Relaxed surfaces of Zr5Ga3 (I4/mcm)

Miller indices refer to the conventional cell with roughly a = 11.0 Å, c = 5.4 Å. A slab's termination, or an adsorbate's site, needn't be the most stable one. Unless it was free, the lattice is the bulk crystal's, which may come from another functional.

A (101) slab (18 Ga and 30 Zr atoms, net moment 16.8 μB), relaxed in r2SCAN:
48
Lattice="8.1766 0 0 0.8851 8.1285 0 0 0 28.7069" pbc="T T F"
Zr 1.637 4.671 7.814
Ga 6.309 0.71 8.178
Ga 2.175 1.995 8.283
Zr 4.797 3.139 8.345
Zr 6.838 6.11 8.258
Zr 1.658 7.674 8.511
Ga 3.904 5.882 8.802
Zr 7.756 2.894 9.216
Zr 3.901 0.317 9.781
Ga 8.643 5.439 10.323
Zr 2.771 3.635 10.607
Ga 1.312 1.192 10.736
Zr 5.852 5.243 10.717
Zr 7.762 8.102 10.908
Ga 5.406 2.429 11.168
Zr 2.759 6.643 11.538
Zr 8.057 3.084 12.36
Ga 5.403 7.233 12.698
Zr 3.061 1.56 12.993
Zr 4.975 4.45 13.138
Ga 0.438 0.393 13.158
Zr 8.054 6.05 13.306
Ga 2.175 4.331 13.561
Zr 5.993 1.243 13.974
Zr 3.069 6.886 14.733
Ga 6.887 3.798 15.146
Zr 1.008 2.079 15.401
Ga 8.624 7.735 15.549
Zr 4.087 3.678 15.569
Zr 6 6.569 15.714
Ga 3.658 0.895 16.009
Zr 1.004 5.044 16.346
Zr 6.303 1.486 17.169
Ga 3.656 5.699 17.539
Zr 1.299 0.026 17.799
Zr 3.21 2.886 17.989
Ga 7.75 6.937 17.971
Zr 6.29 4.494 18.099
Ga 0.419 2.69 18.384
Zr 5.161 7.811 18.926
Zr 1.306 5.235 19.491
Ga 5.158 2.246 19.905
Zr 7.404 0.454 20.196
Zr 2.223 2.018 20.449
Zr 4.264 4.989 20.362
Ga 6.886 6.133 20.424
Ga 2.753 7.419 20.529
Zr 7.425 3.457 20.893

A (110) slab (12 Ga and 20 Zr atoms, net moment 10.4 μB), relaxed in r2SCAN with the first 11 atoms held:
32
Lattice="5.3802 0 0 2.6901 7.7214 0 0 0 28.8815" pbc="T T F"
Zr 5.38 2.299 12.425
Zr 5.38 5.422 12.425
Ga 2.69 3.861 12.717
Zr 2.69 1.065 13.66
Zr 2.69 6.657 13.66
Ga 5.38 1.357 15.221
Zr 1.345 3.861 15.221
Zr 4.035 3.861 15.221
Ga 5.38 6.365 15.221
Zr 2.69 1.065 16.783
Zr 2.69 6.657 16.783
Zr 1.412 3.861 7.587
Zr 3.968 3.861 7.587
Ga 2.69 1.369 7.693
Ga 2.69 6.353 7.693
Zr 5.38 1.084 8.982
Zr 5.38 6.637 8.982
Ga 5.38 3.861 9.995
Zr 2.69 2.32 10.322
Zr 2.69 5.401 10.322
Ga 1.345 0 11.33
Ga 4.035 0 11.33
Ga 2.69 3.861 17.762
Zr 5.38 2.305 18.064
Zr 5.38 5.416 18.064
Ga 1.345 0 19.046
Ga 4.035 0 19.046
Zr 2.69 2.258 20.151
Zr 2.69 5.464 20.151
Ga 5.38 3.861 20.628
Zr 5.38 0.976 21.287
Zr 5.38 6.745 21.287

A (001) slab (24 Ga and 40 Zr atoms, net moment 21.7 μB), relaxed in r2SCAN:
64
Lattice="10.9197 0 0 0 10.9197 0 0 0 25.7604" pbc="T T F"
Ga 0 0 7.609
Zr 0 5.46 7.561
Zr 8.568 0.857 8.864
Zr 0.814 2.407 8.865
Ga 9.103 3.66 8.933
Ga 1.817 7.26 8.933
Zr 10.106 8.513 8.865
Zr 2.352 10.062 8.864
Ga 3.636 1.814 8.955
Zr 6.321 3.043 9.044
Zr 2.98 4.595 9.038
Zr 7.94 6.325 9.038
Zr 4.599 7.876 9.044
Ga 7.284 9.105 8.955
Zr 5.46 0 10.026
Ga 5.46 5.46 10.069
Ga 0 0 10.211
Zr 0 5.46 10.189
Zr 2.385 0.873 11.527
Ga 7.234 1.73 11.508
Zr 10.027 2.36 11.547
Zr 4.634 3.084 11.528
Zr 6.286 7.836 11.528
Zr 0.893 8.56 11.547
Ga 3.685 9.19 11.508
Zr 8.535 10.047 11.527
Ga 1.764 3.663 11.572
Zr 7.822 4.607 11.553
Zr 3.098 6.313 11.553
Ga 9.155 7.257 11.572
Ga 0 0 12.87
Zr 5.46 0 12.853
Zr 0 5.46 12.907
Ga 5.46 5.46 12.89
Zr 8.557 0.853 14.207
Ga 3.695 1.797 14.188
Zr 0.826 2.376 14.232
Zr 6.353 3.1 14.214
Zr 3.075 4.587 14.233
Zr 7.845 6.333 14.233
Zr 4.567 7.82 14.214
Zr 10.094 8.544 14.232
Ga 7.224 9.122 14.188
Zr 2.362 10.067 14.207
Ga 9.145 3.73 14.252
Ga 1.775 7.19 14.252
Ga 5.46 5.46 15.549
Zr 5.46 0 15.572
Ga 0 0 15.692
Zr 0 5.46 15.734
Zr 2.48 0.865 16.722
Zr 10.059 2.417 16.717
Zr 0.861 8.503 16.717
Zr 8.44 10.055 16.722
Ga 7.277 1.8 16.828
Ga 1.824 3.645 16.806
Ga 9.096 7.274 16.806
Ga 3.643 9.119 16.828
Zr 4.646 3.053 16.895
Zr 7.811 4.602 16.896
Zr 3.108 6.317 16.896
Zr 6.273 7.867 16.895
Zr 5.46 0 18.199
Ga 5.46 5.46 18.151

A (211) slab (18 Ga and 30 Zr atoms, net moment 13.8 μB), relaxed in r2SCAN:
48
Lattice="8.1766 0 0 -2.6552 10.849 0 0 0 25.4289" pbc="T T F"
Zr 5.744 4.345 7.815
Zr 0.026 9.244 7.883
Zr 5.026 7.536 8.028
Ga -0.504 6.402 8.094
Zr 4.916 0.848 8.263
Ga 2.121 1.21 8.597
Zr 0.945 4.054 9.135
Ga 2.766 9.201 9.082
Zr 5.406 10.454 9.101
Ga 3.591 5.522 9.23
Ga 6.827 2.431 9.686
Zr 4.012 2.74 9.989
Ga -1.329 8.14 10.039
Zr 1.295 7.002 10.278
Zr 6.264 5.381 10.433
Zr 0.429 10.308 10.678
Zr 4.218 7.801 11.138
Zr 0.969 1.92 11.318
Zr 6.009 0.278 11.404
Zr 3.189 4.522 11.839
Ga -2.204 9.965 11.834
Ga 0.393 4.843 12.106
Ga 3.617 1.847 12.667
Zr 6.263 3.208 12.665
Zr -0.741 7.641 12.764
Ga 1.905 9.002 12.762
Ga 5.128 6.006 13.323
Ga 7.725 0.884 13.595
Zr 2.332 6.327 13.59
Zr -0.488 10.571 14.025
Zr 4.552 8.929 14.111
Zr 1.303 3.048 14.291
Zr 5.093 0.541 14.751
Zr -0.743 5.468 14.996
Zr 4.226 3.847 15.151
Ga 6.85 2.709 15.39
Zr 1.51 8.109 15.44
Ga -1.305 8.418 15.743
Ga 1.93 5.327 16.199
Zr 0.115 0.395 16.327
Ga 2.755 1.648 16.347
Zr 4.576 6.795 16.294
Ga 3.401 9.639 16.832
Zr 0.606 10.001 17.166
Ga 6.025 4.447 17.335
Zr 0.496 3.313 17.401
Zr 5.496 1.605 17.546
Zr -0.223 6.504 17.614

A (411) slab (30 Ga and 50 Zr atoms, net moment 28.1 μB), relaxed in r2SCAN:
80
Lattice="11.1691 0 0 1.4504 12.0864 0 0 0 25.8896" pbc="T T F"
Ga 8.269 6.923 7.621
Zr 7.775 0.743 7.726
Zr 3.489 8.653 7.72
Ga 11.798 9.644 7.848
Zr 5.625 5.786 8.051
Zr 6.072 11.376 8.147
Zr 0.88 3.962 8.245
Ga 2.87 1.676 8.324
Ga 10.21 1.797 8.315
Zr 8.498 4.232 8.299
Zr 2.567 11.602 8.38
Zr 8.892 9.626 8.497
Zr 5.662 2.422 8.634
Ga 2.635 6.254 8.647
Ga 6.268 8.518 8.573
Zr 10.855 6.946 8.827
Zr 3.685 3.841 9.937
Zr 10.999 11.52 9.911
Ga 4.349 9.96 9.985
Ga 6.538 0.157 10.091
Zr 1.779 8.739 10.325
Zr 8.038 6.893 10.407
Zr 0.762 2.094 10.52
Ga 6.363 4.519 10.491
Ga 10.165 4.627 10.585
Zr 4.639 7.148 10.585
Zr 8.417 2.288 10.661
Zr 3.581 0.476 10.84
Ga 9.941 9.076 11.031
Zr 1.681 5.331 11.16
Zr 6.92 9.798 11.205
Ga 2.423 11.384 11.203
Zr 5.691 2.26 12.242
Zr 10.914 6.777 12.335
Ga 10.193 0.724 12.369
Ga 2.684 3.017 12.47
Zr 9.071 11.55 12.683
Zr 8.018 4.919 12.829
Ga 2.462 7.446 12.926
Zr 4.15 9.765 12.852
Zr 4.582 5.183 13.037
Ga 6.27 7.502 12.963
Zr 11.883 10.028 13.061
Zr 10.83 3.398 13.206
Ga 6.048 11.931 13.42
Ga 8.258 2.137 13.52
Zr 1.591 0.601 13.647
Zr 8.987 8.171 13.555
Ga 6.309 3.564 14.687
Zr 1.812 5.15 14.684
Zr 7.051 9.617 14.729
Ga 9.961 5.872 14.859
Zr 3.701 2.386 15.05
Zr 10.034 0.574 15.228
Zr 4.093 7.8 15.305
Ga 9.736 10.321 15.304
Zr 6.52 0.768 15.37
Ga 2.369 10.429 15.399
Zr 11.863 8.055 15.483
Zr 6.953 6.208 15.565
Ga 0.744 2.705 15.799
Ga 4.383 4.988 15.904
Zr 8.902 3.428 15.978
Zr 5.047 11.107 15.952
Zr 9.046 8.002 17.063
Ga 6.097 8.694 17.243
Zr 1.619 0.439 17.255
Ga 2.464 6.43 17.316
Zr 11.009 5.322 17.393
Zr 6.165 3.346 17.509
Ga 8.24 1.065 17.575
Ga 4.411 1.186 17.565
Zr 11.403 10.715 17.591
Zr 7.852 10.985 17.644
Zr 2.66 3.571 17.742
Zr 3.107 9.162 17.839
Ga 8.103 5.304 18.042
Zr 10.676 2.118 18.163
Zr 5.243 6.295 18.17
Ga 11.633 8.025 18.268

A (111) slab (30 Ga and 50 Zr atoms, net moment 25.4 μB), relaxed in r2SCAN:
80
Lattice="12.1732 0 0 -2.3779 11.9386 0 0 0 26.0357" pbc="T T F"
Ga 8.728 1.034 7.848
Zr 8.208 6.273 8.347
Zr 10.162 8.64 8.363
Ga 4.399 1.355 8.477
Zr 11.253 2.068 8.489
Ga 5.442 5.465 8.488
Zr 2.723 6.504 8.546
Zr 4.283 11.326 8.538
Zr -0.601 5.483 8.595
Ga -1.804 11.498 8.556
Zr 6.862 2.95 8.885
Ga 1.49 3.805 9.009
Zr 0.922 10.665 8.975
Zr 5.688 8.224 9.097
Zr 7.664 10.736 9.058
Ga 0.412 7.934 9.732
Ga 9.405 4.023 9.767
Zr 4.104 3.647 10.246
Zr 2.096 1.261 10.284
Ga 8.16 8.284 10.491
Zr 2.955 8.994 10.629
Zr 8.816 1.323 10.658
Zr 5.497 0.475 10.827
Ga 11.553 0.488 10.797
Ga 4.328 6.451 10.81
Zr 10.404 6.464 10.842
Zr 7.04 5.593 10.963
Zr -1.606 9.92 11.015
Ga 5.319 10.619 11.058
Zr -0.438 3.321 11.294
Zr 1.588 5.763 11.255
Ga 6.469 2.914 11.91
Ga 0.923 10.981 11.924
Zr 5.849 8.173 12.511
Zr 7.806 10.592 12.525
Ga 2.119 3.269 12.654
Zr 8.97 3.986 12.837
Zr 0.387 8.304 12.831
Zr 4.304 1.462 13.01
Ga 10.385 1.481 13.026
Ga 3.119 7.415 13.01
Zr 9.2 7.434 13.026
Zr 0.944 0.592 13.205
Zr 4.534 4.91 13.199
Ga -0.789 5.626 13.381
Zr 7.655 0.723 13.525
Zr 3.32 10.242 13.511
Ga 7.035 5.981 14.126
Ga 10.203 9.853 14.112
Zr 1.769 5.575 14.741
Zr -0.257 3.133 14.781
Ga 5.807 10.216 14.977
Zr 0.559 10.915 15.021
Zr 6.464 3.303 15.073
Zr 3.1 2.432 15.193
Ga 9.176 2.445 15.226
Ga 1.95 8.407 15.239
Zr 8.007 8.421 15.209
Zr 4.688 7.573 15.378
Zr 8.171 11.841 15.406
Ga 5.343 0.612 15.545
Zr 9.4 5.249 15.789
Zr -0.766 7.635 15.751
Ga 0.918 0.962 16.304
Ga 4.099 4.872 16.269
Zr 7.816 0.672 16.939
Ga -0.16 5.091 17.027
Zr 3.462 10.098 16.977
Zr -1.969 10.17 17.061
Zr 6.641 5.946 17.151
Zr 1.932 3.413 17.441
Zr 10.781 2.391 17.49
Ga 8.062 3.431 17.548
Zr 2.25 6.828 17.547
Ga 0.757 9.336 17.479
Zr 6.843 9.509 17.498
Ga 9.105 7.541 17.559
Zr 3.342 0.256 17.673
Zr 5.296 2.622 17.689
Ga 4.776 7.862 18.188

A (112) slab (30 Ga and 50 Zr atoms, net moment 24.2 μB), relaxed in r2SCAN:
80
Lattice="8.1766 0 0 0 15.4427 0 0 0 28.4024" pbc="T T F"
Zr 0.731 10.12 7.779
Zr 0.731 13.044 7.779
Zr 6.071 11.582 7.876
Ga 3.047 11.582 8.355
Zr 3.931 8.831 8.763
Zr 3.931 14.333 8.763
Ga 1.287 7.732 9.079
Ga 1.287 15.432 9.079
Ga 5.422 1.253 9.387
Ga 5.422 6.468 9.387
Zr 6.865 8.868 9.691
Zr 6.865 14.296 9.691
Zr 8.051 2.247 10.08
Zr 8.051 5.474 10.08
Ga 7.776 11.582 10.05
Zr 4.992 3.861 10.298
Zr 4.985 11.582 10.384
Zr 1.915 10.005 10.759
Zr 1.915 13.159 10.759
Ga 2.061 3.861 10.926
Zr 2.999 1.113 11.024
Zr 2.999 6.608 11.024
Ga 0.427 7.732 11.668
Ga 4.53 9.04 11.682
Ga 4.53 14.124 11.682
Ga 0.427 15.432 11.668
Zr 5.987 1.111 12.211
Zr 5.987 6.61 12.211
Ga 6.866 3.861 12.424
Zr 7.175 10.029 12.619
Zr 7.175 13.135 12.619
Zr 4.044 3.861 12.93
Zr 4.072 11.582 12.931
Zr 0.975 2.286 13.267
Zr 0.975 5.435 13.267
Ga 1.294 11.582 13.37
Zr 2.187 8.783 13.674
Zr 2.187 14.381 13.674
Ga 3.646 1.355 14.201
Ga 3.646 6.366 14.201
Ga 7.734 7.729 14.201
Ga 7.734 15.435 14.201
Zr 5.105 8.783 14.728
Zr 5.105 14.381 14.728
Ga 5.997 11.582 15.032
Zr 6.316 2.286 15.135
Zr 6.316 5.435 15.135
Zr 3.248 3.861 15.472
Zr 3.219 11.582 15.471
Zr 0.116 10.029 15.783
Zr 0.116 13.135 15.783
Ga 0.425 3.861 15.979
Zr 1.304 1.111 16.192
Zr 1.304 6.61 16.192
Ga 6.865 7.732 16.734
Ga 2.761 9.04 16.72
Ga 2.761 14.124 16.72
Ga 6.865 15.432 16.734
Zr 4.292 1.113 17.379
Zr 4.292 6.608 17.379
Ga 5.231 3.861 17.477
Zr 5.377 10.005 17.643
Zr 5.377 13.159 17.643
Zr 2.307 11.582 18.018
Zr 2.299 3.861 18.105
Zr 7.417 2.247 18.322
Zr 7.417 5.474 18.322
Ga 7.692 11.582 18.352
Zr 0.426 8.868 18.711
Zr 0.426 14.296 18.711
Ga 1.87 1.253 19.015
Ga 1.87 6.468 19.015
Ga 6.004 7.732 19.324
Ga 6.004 15.432 19.324
Zr 3.36 8.831 19.639
Zr 3.36 14.333 19.639
Ga 4.245 11.582 20.047
Zr 1.22 11.582 20.526
Zr 6.561 10.12 20.624
Zr 6.561 13.044 20.624

A (321) slab (24 Ga and 40 Zr atoms, net moment 23.8 μB), relaxed in r2SCAN:
64
Lattice="8.1766 0 0 3.7513 14.8645 0 0 0 24.5575" pbc="T T F"
Ga 3.465 4.673 7.681
Ga 6.861 7.171 7.684
Zr 8.696 14.625 7.763
Ga 2.17 0.24 8.013
Zr 1.046 3.073 8.014
Zr 8.51 9.523 7.973
Zr 6.504 12.158 7.951
Zr 9.397 6.274 8.389
Zr 3.326 10.465 8.493
Ga 6.854 1.638 8.814
Zr 6.251 4.656 8.761
Zr 4.218 7.138 8.889
Ga 5.923 9.442 8.859
Zr 3.659 13.685 8.865
Zr 4.064 2.069 8.974
Ga 9.211 12.276 8.987
Ga 10.061 8.695 10.109
Ga 5.086 11.636 10.321
Zr 3.164 4.184 10.39
Zr 6.848 13.87 10.442
Zr 0.991 1.524 10.522
Zr 7.416 7.431 10.459
Ga 8.524 4.559 10.575
Zr 7.687 10.599 10.873
Zr 9.766 14.773 10.936
Ga 5.118 5.976 11.417
Zr 4.526 9.011 11.357
Zr 10.65 11.5 11.423
Zr 6.243 3.108 11.454
Zr 2.294 6.337 11.636
Ga 4.22 13.779 11.63
Ga 3.629 1.772 11.784
Ga 8.299 13.093 12.773
Ga 7.708 1.085 12.927
Zr 9.634 8.528 12.921
Zr 1.278 3.365 13.135
Ga 6.81 8.889 13.141
Zr 5.685 11.757 13.104
Zr 7.402 5.854 13.201
Zr 2.162 0.092 13.622
Zr 4.241 4.266 13.685
Ga 3.404 10.306 13.982
Zr 10.936 13.34 14.035
Zr 5.08 0.994 14.116
Zr 4.512 7.434 14.099
Ga 6.841 3.229 14.237
Zr 8.764 10.681 14.168
Ga 1.866 6.169 14.449
Ga 2.717 2.588 15.571
Zr 7.864 12.795 15.583
Zr 8.269 1.18 15.693
Ga 6.005 5.422 15.698
Zr 7.709 7.727 15.669
Ga 5.074 13.227 15.743
Zr 5.677 10.208 15.797
Zr 8.602 4.399 16.064
Zr 2.53 8.591 16.169
Zr 10.882 11.792 16.543
Ga 9.758 14.624 16.544
Zr 5.424 2.707 16.607
Zr 3.418 5.341 16.584
Zr 3.232 0.24 16.794
Ga 5.067 7.694 16.874
Ga 8.463 10.192 16.877

A (301) slab (24 Ga and 40 Zr atoms, net moment 19.8 μB), relaxed in r2SCAN with the first 24 atoms held:
64
Lattice="10.9197 0 0 5.4598 9.7437 0 0 0 26.7989" pbc="T T F"
Ga 12.69 6.28 11.34
Ga 14.609 9.583 11.258
Zr 11.793 9.242 11.762
Zr 7.839 2.57 12.022
Ga 5.46 4.173 12.053
Zr 10.92 4.173 12.053
Zr 7.839 5.777 12.083
Zr 6.333 8.849 12.343
Ga 1.771 2.067 12.765
Ga 9.149 8.508 12.847
Zr 4.587 1.726 13.269
Zr 3.081 4.798 13.53
Ga 5.46 6.402 13.56
Zr 10.92 6.402 13.56
Zr 14.001 8.005 13.591
Zr 10.047 1.333 13.851
Ga 9.149 4.295 14.273
Ga 7.23 0.992 14.355
Zr 6.333 3.954 14.777
Zr 7.839 7.026 15.037
Zr 2.379 0.489 15.098
Ga 5.46 8.63 15.067
Zr 10.92 8.63 15.067
Zr 11.793 3.561 15.358
Zr 5.597 6.985 7.629
Ga 10.847 7.148 7.567
Zr 8.434 8.838 7.708
Zr 8.508 5.784 7.751
Zr 4.492 2.325 8.007
Ga 1.872 1.815 8.388
Ga 3.707 5.168 8.385
Zr 11.751 4.7 8.77
Zr 5.385 9.456 8.933
Ga 10.981 9.502 8.903
Zr 13.285 7.777 8.997
Zr 7.863 1.45 9.134
Zr 6.309 4.431 9.393
Ga 7.186 7.413 9.817
Ga 9.109 4.08 9.879
Zr 10.052 7.03 10.273
Zr 3.126 0.307 10.503
Zr 10.93 1.913 10.526
Ga 5.461 1.945 10.575
Zr 3.061 3.542 10.592
Zr 4.595 6.695 10.831
Ga 12.68 6.509 15.757
Ga 3.715 3.253 15.906
Zr 4.58 6.143 16.265
Zr 14.013 9.249 16.506
Zr 5.424 1.125 16.557
Ga 10.946 1.115 16.569
Zr 8.561 2.799 16.76
Zr 10.049 5.79 16.916
Ga 7.194 5.392 17.199
Ga 9.115 8.672 17.26
Zr 6.356 8.332 17.726
Zr 2.488 1.682 17.988
Zr 13.25 4.946 18.032
Zr 5.461 3.513 18.117
Ga 10.992 3.27 18.176
Zr 11.92 8.07 18.219
Ga 7.183 1.128 18.661
Ga 14.739 7.536 18.704
Zr 9.829 0.757 19.049

A (110) slab (24 Ga and 40 Zr atoms, net moment 18.6 μB), relaxed in r2SCAN:
64
Lattice="5.3802 0 0 0 15.4427 0 0 0 30.4427" pbc="T T F"
Ga 0 9.063 7.723
Zr 1.27 11.582 7.654
Zr 4.11 11.582 7.654
Ga 0 14.102 7.723
Zr 2.69 8.757 8.979
Zr 2.69 14.407 8.979
Zr 0 1.026 9.117
Zr 0 6.696 9.117
Ga 0 3.861 9.823
Ga 2.69 11.582 10.035
Zr 2.69 2.286 10.33
Zr 2.69 5.435 10.33
Zr 0 10.035 10.347
Zr 0 13.13 10.347
Ga 1.359 7.743 11.358
Ga 4.021 7.743 11.358
Ga 1.359 15.421 11.358
Ga 4.021 15.421 11.358
Zr 0 2.293 12.359
Zr 0 5.428 12.359
Zr 2.69 10.022 12.467
Zr 2.69 13.142 12.467
Ga 2.69 3.861 12.679
Ga 0 11.582 12.757
Zr 2.69 1.067 13.649
Zr 2.69 6.655 13.649
Zr 0 8.789 13.677
Zr 0 14.375 13.677
Ga 0 1.361 15.191
Zr 1.345 3.861 15.191
Zr 4.036 3.861 15.191
Ga 0 6.361 15.191
Ga 2.69 9.082 15.252
Zr 1.345 11.582 15.252
Zr 4.035 11.582 15.252
Ga 2.69 14.082 15.252
Zr 2.69 1.067 16.766
Zr 2.69 6.654 16.766
Zr 0 8.788 16.793
Zr 0 14.376 16.793
Ga 2.69 3.861 17.685
Ga 0 11.582 17.764
Zr 0 2.301 17.976
Zr 0 5.421 17.976
Zr 2.69 10.015 18.083
Zr 2.69 13.149 18.083
Ga 1.331 0.022 19.085
Ga 4.049 0.022 19.085
Ga 1.331 7.699 19.085
Ga 4.049 7.699 19.085
Zr 2.69 2.313 20.096
Zr 2.69 5.408 20.096
Zr 0 10.007 20.113
Zr 0 13.157 20.113
Ga 0 3.861 20.407
Ga 2.69 11.582 20.62
Zr 2.69 8.747 21.325
Zr 2.69 14.417 21.325
Zr 0 1.035 21.464
Zr 0 6.686 21.464
Ga 2.69 1.341 22.72
Ga 2.69 6.38 22.72
Zr 1.42 3.861 22.789
Zr 3.96 3.861 22.789

A (101) slab (12 Ga and 20 Zr atoms, net moment 12 μB), relaxed in r2SCAN:
32
Lattice="8.1766 0 0 0.8851 8.1285 0 0 0 23.8807" pbc="T T F"
Zr 1.633 4.677 7.825
Ga 6.315 0.686 8.172
Ga 2.174 1.999 8.274
Zr 6.825 6.088 8.254
Zr 4.806 3.131 8.356
Zr 1.661 7.679 8.5
Ga 3.908 5.883 8.8
Zr 7.747 2.88 9.217
Zr 3.909 0.323 9.77
Ga 8.636 5.437 10.328
Zr 2.776 3.64 10.598
Ga 1.317 1.194 10.718
Zr 5.855 5.254 10.733
Zr 7.766 8.123 10.916
Ga 5.42 2.436 11.193
Zr 2.752 6.648 11.506
Zr 8.08 3.069 12.375
Ga 5.412 7.28 12.687
Zr 3.065 1.593 12.964
Zr 4.977 4.463 13.148
Ga 0.453 0.394 13.163
Zr 8.055 6.076 13.282
Ga 2.196 4.28 13.553
Zr 6.037 1.265 14.111
Zr 3.085 6.837 14.663
Ga 6.923 3.834 15.08
Zr 0.994 2.037 15.381
Zr 6.025 6.585 15.524
Zr 4.007 3.628 15.626
Ga 8.658 7.717 15.607
Ga 3.632 0.902 15.709
Zr 1.023 5.04 16.056

A (101) slab with F added as an adsorbate (1 F, 12 Ga and 20 Zr atoms, net moment 10.4 μB), relaxed in r2SCAN with the first 16 atoms held:
33
Lattice="8.1766 0 0 0.8851 8.1285 0 0 0 23.8807" pbc="T T F"
Zr 1.633 4.677 6.575
Ga 6.315 0.686 6.922
Ga 2.174 1.999 7.024
Zr 6.825 6.088 7.004
Zr 4.806 3.131 7.106
Zr 1.661 7.679 7.25
Ga 3.908 5.883 7.55
Zr 7.747 2.88 7.967
Zr 3.909 0.323 8.52
Ga 8.636 5.437 9.078
Zr 2.776 3.64 9.348
Ga 1.317 1.194 9.468
Zr 5.855 5.254 9.483
Zr 7.766 8.123 9.666
Ga 5.42 2.436 9.943
Zr 2.752 6.648 10.256
Zr 8.071 3.057 11.13
Ga 5.397 7.277 11.458
Zr 3.063 1.607 11.713
Ga 0.464 0.387 11.912
Zr 4.962 4.46 11.896
Zr 8.044 6.083 12.017
Ga 2.185 4.265 12.311
Zr 6.062 1.26 12.847
Zr 3.054 6.8 13.426
Ga 6.918 3.793 13.811
Zr 1.009 1.994 14.161
Zr 6.038 6.501 14.278
Ga 3.712 0.8 14.363
Zr 3.975 3.58 14.408
Ga 8.652 7.711 14.355
Zr 0.964 5.031 14.78
F 2.04 3.373 15.698

A (101) slab with F added as an adsorbate (1 F, 12 Ga and 20 Zr atoms, net moment 11.1 μB), relaxed in r2SCAN with the first 16 atoms held:
33
Lattice="8.1766 0 0 0.8851 8.1285 0 0 0 23.8807" pbc="T T F"
Zr 1.633 4.677 6.575
Ga 6.315 0.686 6.922
Ga 2.174 1.999 7.024
Zr 6.825 6.088 7.004
Zr 4.806 3.131 7.106
Zr 1.661 7.679 7.25
Ga 3.908 5.883 7.55
Zr 7.747 2.88 7.967
Zr 3.909 0.323 8.52
Ga 8.636 5.437 9.078
Zr 2.776 3.64 9.348
Ga 1.317 1.194 9.468
Zr 5.855 5.254 9.483
Zr 7.766 8.123 9.666
Ga 5.42 2.436 9.943
Zr 2.752 6.648 10.256
Zr 8.078 3.073 11.131
Ga 5.417 7.278 11.426
Zr 3.058 1.587 11.712
Ga 0.434 0.388 11.887
Zr 4.976 4.461 11.926
Zr 8.048 6.062 12.03
Ga 2.207 4.273 12.37
Zr 6.041 1.267 12.866
Zr 3.097 6.884 13.379
Ga 6.902 3.856 13.886
Zr 0.956 2.031 14.066
Zr 6.029 6.621 14.256
Ga 8.67 7.688 14.345
Ga 3.621 0.948 14.463
Zr 3.965 3.683 14.555
Zr 1.092 5.038 14.899
F 2.671 4.371 16.16
